Relaxed structures from a DFT study of Fe on In's site in In3AlAs4 (P-43m)

They can include metastable forms and reference structures, such as a clean host or a free molecule. Learned potentials proposed many of the starting structures, and made any amorphous part.

A periodic cell (Al6As24FeIn17, charge -1, atomic moments summing to 3.5 μB), relaxed in r2SCAN+rVV10:
48
Lattice="-5.9727 -5.9727 5.9727 -5.9727 5.9727 5.9727 -5.9727 0 -11.9455" pbc="T T T"
In -8.903 0.029 -8.923
As -7.265 1.519 -7.51
As -10.503 -1.418 -7.406
Al -5.999 0.023 -5.996
In -8.897 2.95 -6.015
Al -11.916 -5.948 -5.946
In -9.014 -3.024 -5.933
Al -11.951 -0.022 -5.944
As -7.425 -1.422 -4.558
As -10.494 1.437 -4.556
As -4.546 1.435 -4.545
As -10.649 -4.449 -4.435
As -13.238 -1.518 -4.447
Fe -11.946 -2.977 -2.985
In -5.992 -2.983 -3.003
In -14.875 -0.045 -3.016
In -9.012 -0.046 -2.96
In -2.985 0.009 -2.987
In -11.942 2.983 -2.986
In -5.98 2.991 -2.981
As -10.649 -1.516 -1.526
As -16.461 -1.418 -1.413
As -4.549 -1.43 -1.434
As -13.391 1.437 -1.417
As -7.415 1.413 -1.436
As -10.513 4.546 -1.423
In -9.013 -2.959 -0.054
Al -11.934 -0.021 -0.027
Al -5.969 0.009 0.009
In -8.956 2.982 0
As -13.383 -1.418 1.434
As -7.415 -1.439 1.41
As -10.517 1.422 1.426
As -4.52 1.43 1.44
As -7.394 4.54 1.436
In -14.984 0.031 2.947
In -5.96 -2.982 2.982
In -8.957 -0.006 2.987
In -5.947 2.992 3.005
As -7.395 -4.539 4.544
As -13.394 1.429 4.534
As -7.395 1.421 4.548
As -10.501 -1.438 4.566
In -8.902 -2.96 6.023
Al -11.948 0.01 5.968
In -8.959 2.983 5.97
As -10.498 1.415 7.408
As -7.4 4.543 7.396

A periodic cell (Al6As24FeIn17, charge +1), relaxed in r2SCAN+rVV10:
48
Lattice="-5.9727 -5.9727 5.9727 -5.9727 5.9727 5.9727 -5.9727 0 -11.9455" pbc="T T T"
In -8.903 0.057 -8.979
As -7.229 1.629 -7.584
In -9.001 -2.967 -5.95
Al -5.933 0.067 -6.028
In -8.916 3.009 -5.995
Al -11.985 -5.904 -5.914
Al -11.898 -0.046 -5.926
As -7.392 -1.389 -4.604
As -10.485 1.437 -4.555
As -4.548 1.457 -4.532
As -10.699 -4.333 -4.35
As -13.181 -1.62 -4.357
Fe -11.951 -2.974 -2.98
In -14.89 -0.057 -2.96
In -8.991 -0.057 -3.01
In -2.984 0 -2.989
In -11.941 2.996 -2.987
In -5.994 2.988 -2.955
As -10.71 -1.619 -1.614
As -16.499 -1.383 -1.365
As -4.545 -1.441 -1.449
As -13.397 1.443 -1.416
As -7.441 1.387 -1.437
As -10.507 4.543 -1.423
In -8.988 -3.007 -0.052
Al -11.99 -0.046 -0.046
Al -5.976 -0.009 -0.009
In -8.948 2.973 0.012
As -7.425 -1.446 1.393
As -1.436 -1.433 1.425
As -10.513 1.37 1.383
As -4.563 1.435 1.444
As -7.392 4.53 1.449
As -13.401 -1.395 1.461
In -11.936 2.983 2.923
In -5.943 -2.989 2.95
In -8.955 -0.022 2.986
In -14.986 0.062 3.007
In -5.971 2.985 3.047
As -7.392 -4.516 4.53
As -4.516 -1.4 4.515
As -13.348 1.436 4.528
As -10.489 -1.444 4.578
As -7.394 1.371 4.586
In -8.925 -3.007 6.02
Al -11.938 -0.009 5.983
In -8.964 2.972 5.955
As -10.467 1.384 7.408

A periodic cell (Al6As24FeIn17, charge +1, atomic moments summing to 2.2 μB), relaxed in r2SCAN+rVV10:
48
Lattice="-5.9727 -5.9727 5.9727 -5.9727 5.9727 5.9727 -5.9727 0 -11.9455" pbc="T T T"
In -8.867 0.078 -8.982
As -7.237 1.597 -7.48
As -10.46 -1.391 -7.447
In -8.984 -2.991 -5.99
Al -11.891 -0.027 -5.973
Al -5.951 0.047 -5.973
In -8.928 2.986 -5.962
As -7.416 -1.416 -4.581
As -13.358 4.553 -4.558
As -10.692 -4.392 -4.484
As -13.179 -1.579 -4.463
As -10.501 1.423 -4.538
As -4.556 1.457 -4.517
Fe -11.916 -2.988 -2.983
In -14.857 -0.096 -2.982
In -9.026 -0.092 -2.991
In -2.985 0.002 -2.992
In -11.945 2.995 -2.985
In -6.012 2.99 -2.952
As -10.727 -1.554 -1.485
As -16.475 -1.426 -1.4
As -4.539 -1.435 -1.433
As -13.384 1.423 -1.429
As -7.454 1.372 -1.443
As -10.528 4.559 -1.42
In -8.989 -2.99 -0.015
Al -11.992 -0.01 0.023
Al -5.972 -0.005 -0.006
In -8.956 2.976 -0.006
As -7.411 -1.43 1.411
As -10.518 1.412 1.417
As -4.539 1.436 1.43
As -7.401 4.531 1.435
As -13.425 -1.391 1.482
In -5.93 -2.982 2.949
In -8.958 -0.008 2.991
In -15.018 0.08 2.997
In -11.947 2.991 2.965
In -5.967 2.979 3.008
As -7.384 -4.521 4.511
As -13.379 1.442 4.539
As -10.507 -1.434 4.567
As -7.389 1.397 4.571
Al -5.985 -5.94 5.958
In -8.922 -2.999 5.984
Al -11.946 -0.002 5.982
In -8.96 2.973 5.976
As -10.46 1.372 7.418

A periodic cell (Al6As24FeIn17, charge +1, atomic moments summing to 3.6 μB), relaxed in r2SCAN+rVV10:
48
Lattice="-5.9727 -5.9727 5.9727 -5.9727 5.9727 5.9727 -5.9727 0 -11.9455" pbc="T T T"
In -8.878 0.032 -8.979
As -7.224 1.542 -7.501
In -9.021 -2.981 -5.961
Al -11.902 0.006 -5.979
Al -5.963 0.009 -5.969
In -8.891 2.991 -5.987
As -7.426 -1.424 -4.563
As -10.485 1.446 -4.562
As -4.562 1.439 -4.521
As -10.688 -4.427 -4.437
As -13.183 -1.517 -4.446
Fe -11.947 -2.98 -2.985
In -14.877 -0.039 -2.984
In -9.011 -0.043 -2.993
In -2.982 0.005 -2.987
In -11.941 2.986 -2.987
In -5.993 2.987 -2.947
As -10.709 -1.519 -1.523
As -16.459 -1.421 -1.408
As -4.548 -1.428 -1.438
As -7.437 1.391 -1.427
As -13.403 1.45 -1.412
As -10.521 4.53 -1.405
In -9.015 -3 -0.031
Al -11.992 0.006 0.007
Al -5.969 -0.003 0.002
In -8.947 2.972 0.016
As -7.425 -1.439 1.398
As -10.517 1.407 1.42
As -4.526 1.438 1.439
As -7.392 4.538 1.44
As -13.396 -1.397 1.475
In -5.945 -2.984 2.947
In -15.006 0.033 3.003
In -8.958 -0.014 2.986
In -11.952 2.984 2.967
In -5.957 2.986 3.007
As -7.375 -4.533 4.523
As -4.519 -1.395 4.503
As -13.387 1.438 4.534
As -10.492 -1.436 4.576
As -7.395 1.407 4.551
Al -5.973 -5.961 5.973
In -8.9 -3 6
Al -11.949 -0.003 5.975
In -8.968 2.973 5.953
As -10.48 1.394 7.397
As -7.39 4.529 7.377

A periodic cell (Al6As24FeIn17, charge +3, atomic moments summing to 2.3 μB), relaxed in r2SCAN+rVV10:
48
Lattice="-5.9727 -5.9727 5.9727 -5.9727 5.9727 5.9727 -5.9727 0 -11.9455" pbc="T T T"
As -7.239 1.567 -7.52
As -10.527 4.566 -7.358
In -8.982 -2.964 -5.977
Al -11.882 -0.005 -5.98
Al -5.916 0.027 -5.982
In -8.93 3.014 -5.972
As -7.393 -1.412 -4.582
As -10.489 1.427 -4.55
As -4.559 1.467 -4.526
As -10.694 -4.398 -4.416
As -13.182 -1.566 -4.439
Fe -11.949 -2.979 -2.98
In -14.916 -0.046 -2.958
In -8.968 -0.046 -3.009
In -2.986 0.005 -2.99
In -11.939 2.984 -2.989
In -6.002 2.984 -2.943
As -10.71 -1.562 -1.528
As -4.538 -1.424 -1.439
As -13.39 1.433 -1.424
As -7.439 1.381 -1.422
As -10.517 4.537 -1.423
In -8.959 -3.016 -0.019
Al -12.004 -0.001 0.011
Al -5.968 -0.009 -0.005
Al -0.059 0.027 0.01
In -8.938 2.976 0.016
As -7.414 -1.432 1.4
As -10.507 1.396 1.4
As -4.562 1.441 1.443
As -7.397 4.548 1.443
As -13.405 -1.398 1.47
In -5.934 -2.993 2.938
In -2.938 0.041 2.936
In -11.92 2.986 2.95
In -14.974 0.047 3.037
In -8.955 -0.023 2.983
In -5.987 2.985 3.02
As -7.383 -4.505 4.524
As -4.512 -1.405 4.509
As -13.349 1.445 4.53
As -10.501 -1.427 4.57
As -7.397 1.392 4.571
In -8.972 2.97 5.95
In -8.96 -3.017 5.984
Al -11.947 -0.007 5.98
As -10.47 1.378 7.395
As -7.399 4.531 7.396

A periodic cell (Al6As24FeIn17, charge -3, atomic moments summing to 2.2 μB), relaxed in r2SCAN+rVV10:
48
Lattice="-5.9727 -5.9727 5.9727 -5.9727 5.9727 5.9727 -5.9727 0 -11.9455" pbc="T T T"
As -7.402 -1.417 -10.515
In -8.898 0.041 -8.886
As -7.239 1.523 -7.52
As -10.499 -1.413 -7.378
Al -6.017 0.018 -5.996
In -8.882 2.923 -6.05
Al -11.901 -5.949 -5.945
In -9.031 -3.056 -5.904
Al -11.949 -0.037 -5.911
As -7.436 -1.421 -4.55
As -10.479 1.432 -4.556
As -4.537 1.425 -4.565
As -10.681 -4.443 -4.418
As -13.17 -1.568 -4.413
In -14.842 -0.082 -3.054
Fe -11.947 -3.017 -2.983
In -5.999 -2.974 -3
In -2.986 0.011 -2.984
In -11.94 2.968 -2.988
In -9.042 -0.081 -2.923
As -10.709 -1.568 -1.559
As -7.402 1.42 -1.454
As -16.454 -1.418 -1.42
As -4.555 -1.424 -1.415
As -13.397 1.43 -1.42
As -10.514 4.557 -1.428
In -9.029 -2.92 -0.085
Al -11.932 -0.038 -0.06
Al -5.978 0.036 0.02
In -8.959 2.979 -0.012
As -13.388 -1.416 1.402
As -7.418 -1.423 1.409
As -10.534 1.427 1.423
As -4.513 1.434 1.447
As -7.392 4.547 1.422
In -14.989 0.042 2.909
In -11.94 -2.966 2.968
In -5.967 -2.967 2.997
In -8.956 0.026 2.986
In -5.943 2.999 3.003
As -13.402 1.431 4.53
As -7.405 -4.542 4.564
As -10.501 -1.418 4.564
As -7.379 1.426 4.554
Al -11.941 0.033 5.958
In -8.956 2.982 5.982
In -8.885 -2.912 6.055
As -10.509 1.417 7.422

A periodic cell (Al6As24FeIn17, charge -2, atomic moments summing to 2.7 μB), relaxed in r2SCAN+rVV10:
48
Lattice="-5.9727 -5.9727 5.9727 -5.9727 5.9727 5.9727 -5.9727 0 -11.9455" pbc="T T T"
In -8.889 0.043 -8.892
As -7.24 1.553 -7.532
As -10.503 -1.413 -7.397
Al -6.021 0.031 -6.008
In -8.885 2.925 -6.023
Al -11.894 -5.942 -5.935
In -9.026 -3.048 -5.925
Al -11.967 -0.036 -5.924
As -7.435 -1.419 -4.56
As -10.499 1.435 -4.553
As -4.544 1.428 -4.552
As -10.673 -4.418 -4.414
As -13.21 -1.553 -4.418
Fe -11.943 -2.979 -2.989
In -6.007 -2.982 -3.003
In -14.854 -0.061 -3.034
In -2.985 0.012 -2.986
In -11.942 2.981 -2.985
In -9.032 -0.061 -2.942
As -10.678 -1.552 -1.557
As -16.449 -1.418 -1.41
As -4.55 -1.432 -1.433
As -13.386 1.433 -1.42
As -7.41 1.413 -1.441
As -10.515 4.553 -1.425
In -9.029 -2.934 -0.066
Al -11.917 -0.036 -0.047
Al -5.966 0.015 0.016
In -8.958 2.983 -0.008
As -13.382 -1.415 1.424
As -7.411 -1.44 1.415
As -1.426 -1.423 1.427
As -10.52 1.424 1.425
As -4.507 1.429 1.438
As -7.393 4.538 1.436
In -14.997 0.043 2.917
In -11.953 -2.981 2.978
In -5.961 -2.98 2.995
In -8.957 -0.001 2.987
In -5.933 2.992 3.006
As -13.406 1.427 4.537
As -7.392 1.424 4.55
As -7.397 -4.545 4.553
As -10.506 -1.438 4.559
In -8.886 -2.933 6.035
Al -11.95 0.015 5.962
In -8.957 2.984 5.978
As -10.504 1.415 7.413

A periodic cell (Al6As24FeIn17, atomic moments summing to 4.2 μB), relaxed in r2SCAN+rVV10:
48
Lattice="-5.9727 -5.9727 5.9727 -5.9727 5.9727 5.9727 -5.9727 0 -11.9455" pbc="T T T"
In -8.911 0.031 -8.953
As -7.28 1.538 -7.508
As -10.496 -1.412 -7.415
In -8.993 -2.999 -5.952
Al -5.972 0.031 -5.997
In -8.92 2.975 -5.996
Al -11.944 -5.941 -5.947
Al -11.931 -0.025 -5.946
As -7.408 -1.414 -4.57
As -10.495 1.432 -4.551
As -4.548 1.442 -4.536
As -10.636 -4.432 -4.437
As -13.251 -1.531 -4.445
Fe -11.944 -2.98 -2.984
In -14.894 -0.042 -2.994
In -8.991 -0.042 -2.98
In -2.984 0.005 -2.987
In -11.942 2.985 -2.987
In -5.986 2.989 -2.97
As -10.637 -1.527 -1.525
As -16.479 -1.411 -1.402
As -4.544 -1.432 -1.436
As -13.39 1.434 -1.421
As -7.421 1.406 -1.431
As -10.515 4.543 -1.424
In -8.992 -2.979 -0.035
Al -11.956 -0.025 -0.023
Al -5.968 0.003 0.004
In -8.956 2.98 0.003
As -13.391 -1.412 1.445
As -7.411 -1.437 1.41
As -10.516 1.407 1.413
As -4.535 1.436 1.441
As -7.398 4.538 1.438
In -5.952 -2.984 2.97
In -14.975 0.033 2.979
In -8.956 -0.009 2.987
In -11.948 2.988 2.961
In -5.964 2.988 3.013
As -7.392 -4.531 4.535
As -13.378 1.436 4.532
As -10.503 -1.434 4.563
As -7.396 1.405 4.561
In -8.922 -2.979 6.004
Al -11.949 0.003 5.972
In -8.96 2.98 5.966
As -10.492 1.405 7.404
As -7.399 4.54 7.395

A periodic cell (Al6As24FeIn17, charge +2, atomic moments summing to 1.5 μB), relaxed in r2SCAN+rVV10:
48
Lattice="-5.9727 -5.9727 5.9727 -5.9727 5.9727 5.9727 -5.9727 0 -11.9455" pbc="T T T"
In -8.914 0.041 -8.99
As -7.231 1.573 -7.539
As -10.492 -1.404 -7.424
In -8.989 -2.963 -5.96
Al -11.89 -0.012 -5.956
Al -5.917 0.039 -6.001
In -8.923 3.011 -5.988
As -7.39 -1.403 -4.589
As -10.481 1.435 -4.553
As -4.549 1.465 -4.533
As -10.697 -4.389 -4.396
As -13.181 -1.571 -4.41
Fe -11.952 -2.977 -2.98
In -8.977 -0.05 -3.012
In -14.907 -0.048 -2.957
In -2.984 0.007 -2.99
In -11.94 2.989 -2.989
In -5.995 2.987 -2.954
As -10.711 -1.569 -1.561
As -16.5 -1.396 -1.377
As -4.54 -1.431 -1.443
As -13.4 1.441 -1.418
As -7.436 1.386 -1.435
As -10.509 4.537 -1.427
In -8.968 -3.014 -0.042
Al -11.996 -0.01 -0.014
Al -5.974 -0.01 -0.01
Al -0.057 0.042 0.031
In -8.941 2.974 0.009
As -7.418 -1.441 1.396
As -10.507 1.389 1.397
As -4.567 1.434 1.448
As -7.396 4.538 1.445
As -13.398 -1.399 1.457
In -5.941 -2.99 2.95
In -11.925 2.986 2.941
In -14.974 0.046 3.017
In -8.955 -0.025 2.984
In -5.982 2.987 3.032
As -7.394 -4.507 4.531
As -13.345 1.436 4.524
As -10.496 -1.437 4.575
As -7.398 1.386 4.574
In -8.949 -3.014 6.009
Al -11.941 -0.01 5.984
In -8.969 2.97 5.956
As -10.473 1.384 7.405
As -7.407 4.534 7.4

A periodic cell (Al6As24FeIn17, charge +2, atomic moments summing to 3 μB), relaxed in r2SCAN+rVV10:
48
Lattice="-5.9727 -5.9727 5.9727 -5.9727 5.9727 5.9727 -5.9727 0 -11.9455" pbc="T T T"
In -8.891 0.059 -9.004
As -7.257 1.587 -7.481
As -10.465 -1.398 -7.441
As -10.514 4.554 -7.366
In -8.972 -2.984 -5.99
Al -11.887 -0.019 -5.981
Al -5.928 0.04 -5.972
In -8.943 2.995 -5.958
As -7.4 -1.416 -4.585
As -13.357 4.549 -4.555
As -10.676 -4.39 -4.457
As -13.206 -1.564 -4.461
As -10.505 1.42 -4.535
As -4.555 1.461 -4.518
Fe -11.941 -2.988 -2.984
In -14.887 -0.071 -2.971
In -8.994 -0.073 -3.007
In -2.982 0.002 -2.991
In -11.946 2.992 -2.982
In -6.007 2.988 -2.948
As -10.712 -1.554 -1.502
As -4.536 -1.43 -1.433
As -13.385 1.423 -1.429
As -7.452 1.377 -1.437
As -10.524 4.554 -1.424
In -8.968 -3.001 -0.003
Al -12.002 -0.012 0.021
Al -5.973 -0.009 -0.008
In -8.951 2.974 0.004
As -7.413 -1.425 1.412
As -10.519 1.403 1.409
As -4.551 1.44 1.43
As -7.399 4.537 1.435
As -13.42 -1.401 1.479
In -5.934 -2.982 2.943
In -8.96 -0.008 2.99
In -14.988 0.063 3.018
In -11.932 2.988 2.965
In -5.977 2.981 3.009
As -7.378 -4.518 4.515
As -13.365 1.446 4.541
As -10.505 -1.432 4.565
As -7.391 1.394 4.57
Al -5.996 -5.938 5.965
In -8.941 -3.014 5.968
Al -11.942 -0.005 5.983
In -8.96 2.973 5.965
As -10.464 1.382 7.411

A periodic cell (Al12As48FeIn35, charge -1, atomic moments summing to 3.5 μB), relaxed in r2SCAN+rVV10:
96
Lattice="5.9727 11.9455 5.9727 5.9727 5.9727 -11.9455 -5.9727 11.9455 -5.9727" pbc="T T T"
Al 0.021 17.935 -17.888
As 1.3 19.445 -16.413
In 2.928 17.974 -14.97
In 2.989 11.949 -14.923
In 0 14.945 -14.931
As 1.439 16.497 -13.374
As 4.519 19.346 -13.372
As 4.524 25.295 -13.376
In -2.979 14.937 -11.952
In 2.988 14.921 -11.954
Al -0.022 17.931 -11.973
Al 5.958 17.919 -11.951
In 2.931 20.941 -11.997
In 3.042 8.998 -11.899
Al 0.006 11.938 -11.942
Al 5.955 11.91 -11.917
Al 5.967 23.883 -11.943
As 1.442 13.357 -10.51
As -1.423 16.489 -10.517
As 4.538 16.488 -10.514
As 1.426 19.344 -10.539
As 4.527 22.453 -10.53
As 7.395 25.32 -10.517
As 4.672 10.421 -10.422
In 0.02 8.961 -8.955
Fe 5.972 8.952 -8.959
In 3.044 11.898 -8.992
In -0.001 14.919 -8.955
In 5.971 14.918 -8.959
In 2.981 17.93 -8.965
In 8.959 17.934 -8.952
In 5.97 20.912 -8.957
In 2.984 23.893 -8.968
In 3.047 6.032 -8.926
In 8.898 11.896 -8.927
In -2.991 11.953 -8.949
As 4.675 7.495 -7.48
As 7.272 10.422 -7.498
As 1.456 10.519 -7.404
As -1.436 13.377 -7.381
As 4.546 13.363 -7.393
As 1.426 16.498 -7.404
As 7.4 16.49 -7.407
As 4.551 19.344 -7.394
As 10.519 19.343 -7.384
As 1.424 22.459 -7.412
As 7.414 22.455 -7.392
As 4.551 25.315 -7.404
Al 0.008 5.967 -5.973
In 3.04 8.92 -6.022
In -2.988 8.964 -5.968
Al 0.004 11.932 -5.978
Al 5.994 11.91 -5.999
In 2.986 14.927 -5.982
In 8.958 14.925 -5.971
Al -0.014 17.907 -5.965
Al 5.987 17.921 -5.963
In 2.986 20.904 -5.972
In -3.039 14.893 -5.931
As 1.437 7.413 -4.564
As 4.534 10.523 -4.554
As 7.389 13.37 -4.555
As -1.447 10.538 -4.535
As 1.42 13.379 -4.549
As -1.46 16.49 -4.543
As 4.54 16.494 -4.545
As 10.505 16.496 -4.549
As 1.419 19.35 -4.547
As 7.424 19.355 -4.547
As 4.541 22.464 -4.534
In 0.002 2.988 -2.966
In 2.987 5.974 -2.993
In -0.003 8.961 -2.997
In 5.969 8.953 -3.006
In 2.986 11.946 -2.993
In -0.025 14.926 -2.989
In 5.986 14.939 -2.987
In 2.987 17.925 -2.983
In -0.016 20.896 -2.975
As 1.44 4.556 -1.425
As -1.41 7.394 -1.423
As 4.548 7.404 -1.429
As 1.426 10.523 -1.431
As 4.552 13.375 -1.429
As 1.423 16.487 -1.438
As 7.424 16.512 -1.444
As 4.551 19.352 -1.424
As 1.42 22.463 -1.429
In 2.983 8.955 0.002
Al 5.977 11.941 0.002
In 2.988 14.932 -0.003
As 1.427 7.395 1.419
As 4.538 10.524 1.431
As 1.419 13.377 1.421
As 7.398 13.385 1.425
As 4.546 16.489 1.433

A periodic cell (Al12As48FeIn35, charge -1, atomic moments summing to 3.6 μB), relaxed in r2SCAN+rVV10:
96
Lattice="5.9727 11.9455 5.9727 5.9727 5.9727 -11.9455 -5.9727 11.9455 -5.9727" pbc="T T T"
Al 0.018 17.942 -17.898
As 1.298 19.431 -16.409
In 2.93 17.967 -14.966
In 2.985 11.948 -14.929
In -0.001 14.938 -14.934
As 1.426 16.495 -13.378
As 4.52 19.351 -13.378
As 4.52 25.3 -13.379
In 2.981 14.93 -11.956
Al -0.016 17.94 -11.967
Al 5.956 17.924 -11.954
In 2.933 20.939 -11.993
In 3.039 8.995 -11.899
Al 0.009 11.945 -11.945
Al 5.956 11.922 -11.924
Al 5.963 23.89 -11.944
As 1.447 13.358 -10.509
As 7.401 13.367 -10.514
As -1.418 16.491 -10.521
As 4.541 16.487 -10.519
As 1.431 19.348 -10.521
As 7.393 19.346 -10.521
As 4.53 22.453 -10.53
As 4.674 10.432 -10.436
In 0.016 8.96 -8.958
Fe 5.971 8.957 -8.96
In -2.986 11.941 -8.954
In 3.04 11.894 -8.993
In 0 14.919 -8.957
In 5.971 14.925 -8.959
In 2.983 17.922 -8.962
In 8.958 17.927 -8.954
In 5.972 20.911 -8.958
In 2.989 23.894 -8.964
In 3.043 6.026 -8.931
In 8.901 11.892 -8.927
As 4.676 7.484 -7.484
As 7.269 10.429 -7.483
As 1.449 10.514 -7.402
As -1.441 13.376 -7.387
As 4.543 13.367 -7.403
As 1.423 16.49 -7.399
As 7.401 16.489 -7.4
As 4.546 19.347 -7.398
As 10.514 19.349 -7.397
As 1.429 22.464 -7.403
As 7.415 22.454 -7.389
As 4.546 25.319 -7.398
In 2.987 2.991 -5.972
Al 0.01 5.973 -5.971
In 3.039 8.921 -6.023
In -2.983 8.963 -5.974
Al 0.004 11.937 -5.981
Al 5.989 11.921 -5.995
In 2.988 14.927 -5.979
In 8.964 14.933 -5.964
Al -0.016 17.91 -5.968
Al 5.986 17.926 -5.965
In 2.985 20.905 -5.97
In -3.038 14.892 -5.928
As 1.443 7.412 -4.557
As 4.54 10.516 -4.553
As 7.397 13.368 -4.551
As -1.443 10.537 -4.54
As 1.422 13.376 -4.545
As -1.453 16.486 -4.544
As 4.546 16.494 -4.547
As 10.519 16.498 -4.544
As 1.419 19.344 -4.544
As 7.422 19.352 -4.542
As 4.548 22.462 -4.545
In 0.001 2.987 -2.978
In 2.982 5.964 -2.99
In -0.004 8.963 -2.996
In 5.971 8.959 -2.996
In 2.989 11.944 -2.994
In -0.018 14.932 -2.989
In 5.988 14.942 -2.989
In 2.986 17.92 -2.985
In -0.015 20.896 -2.978
As 1.431 4.542 -1.421
As -1.422 7.397 -1.427
As 4.541 7.402 -1.432
As 1.424 10.522 -1.429
As 4.549 13.38 -1.433
As 1.423 16.49 -1.429
As 7.422 16.51 -1.437
As 4.55 19.346 -1.428
As 1.418 22.461 -1.425
In 2.98 8.955 0.003
Al 5.973 11.945 0
In 2.985 14.933 -0.001
As 4.541 10.519 1.429
As 7.402 13.372 1.429
As 4.546 16.492 1.427
As 1.427 19.346 1.424

A periodic cell (Al12As48FeIn35, atomic moments summing to 4.2 μB), relaxed in r2SCAN+rVV10:
96
Lattice="5.9727 11.9455 5.9727 5.9727 5.9727 -11.9455 -5.9727 11.9455 -5.9727" pbc="T T T"
As 1.313 19.447 -16.393
In -0.001 14.933 -14.933
In 2.949 17.955 -14.945
As 4.554 13.361 -13.361
As 1.429 16.492 -13.378
As 4.533 19.349 -13.379
As 4.521 25.301 -13.375
Al 0 17.945 -11.974
In 2.952 20.915 -11.979
Al 5.972 6.002 -11.916
In 3.018 8.972 -11.912
Al 0.005 11.945 -11.941
Al 5.974 11.92 -11.919
In 2.987 14.93 -11.949
Al 5.965 17.922 -11.949
Al 5.966 23.888 -11.945
As 1.443 13.362 -10.508
As 7.4 13.374 -10.514
As -1.417 16.503 -10.534
As 4.541 16.492 -10.519
As 1.426 19.351 -10.52
As 4.529 22.457 -10.53
As 4.656 10.423 -10.423
In 0.003 8.963 -8.958
Fe 5.971 8.962 -8.96
In -2.994 11.946 -8.953
In 3.02 11.912 -8.97
In -0.002 14.932 -8.958
In 5.971 14.934 -8.959
In 2.984 17.922 -8.961
In 8.958 17.928 -8.956
In 5.973 20.908 -8.958
In 2.985 23.894 -8.962
In 3.022 6.014 -8.949
In 8.92 11.911 -8.948
As 4.66 7.5 -7.498
As 7.287 10.419 -7.496
As 1.431 10.522 -7.401
As -1.447 13.382 -7.387
As 4.542 13.373 -7.405
As 1.424 16.494 -7.399
As 7.401 16.494 -7.4
As 4.542 19.351 -7.399
As 10.519 19.355 -7.397
As 1.427 22.465 -7.401
As 7.416 22.461 -7.387
As 4.546 25.318 -7.399
In 2.989 2.991 -5.974
Al 0.01 5.976 -5.978
In -2.989 8.963 -5.972
In 3.02 8.952 -6.013
Al -0.005 11.947 -5.972
Al 5.971 11.918 -6.002
In 2.986 14.932 -5.975
In 8.957 14.933 -5.969
Al -0.008 17.919 -5.968
Al 5.977 17.924 -5.972
In 2.983 20.908 -5.967
In -3.022 14.923 -5.939
As 1.446 7.412 -4.561
As 4.543 10.515 -4.551
As 7.395 13.356 -4.564
As -1.445 10.532 -4.536
As 1.425 13.376 -4.545
As -1.44 16.49 -4.543
As 4.545 16.495 -4.548
As 10.516 16.495 -4.541
As 1.42 19.352 -4.537
As 7.407 19.352 -4.541
As 4.543 22.468 -4.54
In 0.001 2.99 -2.987
In -2.983 5.976 -2.985
In 2.988 5.971 -2.992
In 0 8.96 -2.989
In 5.97 8.96 -2.988
In 2.989 11.949 -2.991
In -0.007 14.933 -2.987
In 5.985 14.936 -2.999
In 2.985 17.922 -2.985
In -0.015 20.905 -2.972
As 1.431 4.545 -1.426
As 4.54 7.402 -1.429
As 1.427 10.522 -1.43
As 4.551 13.381 -1.434
As 1.426 16.491 -1.429
As 7.421 16.505 -1.44
As 4.545 19.351 -1.427
As 1.415 22.475 -1.41
In 2.984 8.96 0.002
Al 5.973 11.948 0
In 2.99 14.936 -0.002
As 4.542 10.522 1.431
As 1.425 13.377 1.425
As 7.402 13.377 1.427
As 4.55 16.497 1.424
As 1.426 19.344 1.427

A periodic cell (Al6As24FeIn17, charge +1, net moment 4 μB), relaxed in HSE06:
48
Lattice="-5.9727 -5.9727 5.9727 -5.9727 5.9727 5.9727 -5.9727 0 -11.9455" pbc="T T T"
In -8.892 0.029 -8.975
As -7.26 1.527 -7.482
In -9.008 -2.982 -5.962
Al -11.904 0.01 -5.982
Al -5.96 0.01 -5.972
In -8.904 2.992 -5.985
As -7.424 -1.421 -4.562
As -10.488 1.447 -4.558
As -10.653 -4.444 -4.456
As -13.213 -1.497 -4.459
As -4.558 1.438 -4.523
Fe -11.947 -2.986 -2.986
In -14.885 -0.033 -2.98
In -9.004 -0.036 -2.998
In -2.982 0.003 -2.987
In -11.942 2.987 -2.986
In -5.989 2.989 -2.953
As -10.679 -1.5 -1.508
As -16.462 -1.419 -1.411
As -4.545 -1.433 -1.44
As -13.4 1.45 -1.417
As -7.434 1.398 -1.433
As -10.515 4.534 -1.414
In -9.006 -3.007 -0.027
Al -11.99 0.01 0.011
Al -5.972 -0.006 -0.003
In -8.949 2.972 0.012
As -7.426 -1.441 1.4
As -10.514 1.413 1.427
As -4.529 1.435 1.436
As -7.396 4.534 1.442
As -13.395 -1.405 1.468
In -5.948 -2.983 2.954
In -14.992 0.029 2.999
In -8.957 -0.015 2.986
In -11.957 2.983 2.967
In -5.953 2.985 3.007
As -7.379 -4.533 4.525
As -4.519 -1.403 4.51
As -13.383 1.435 4.537
As -7.398 1.414 4.545
As -10.491 -1.437 4.573
Al -5.975 -5.961 5.975
In -8.909 -3.005 5.996
Al -11.946 -0.007 5.98
In -8.965 2.972 5.957
As -10.483 1.402 7.403
As -7.395 4.534 7.386
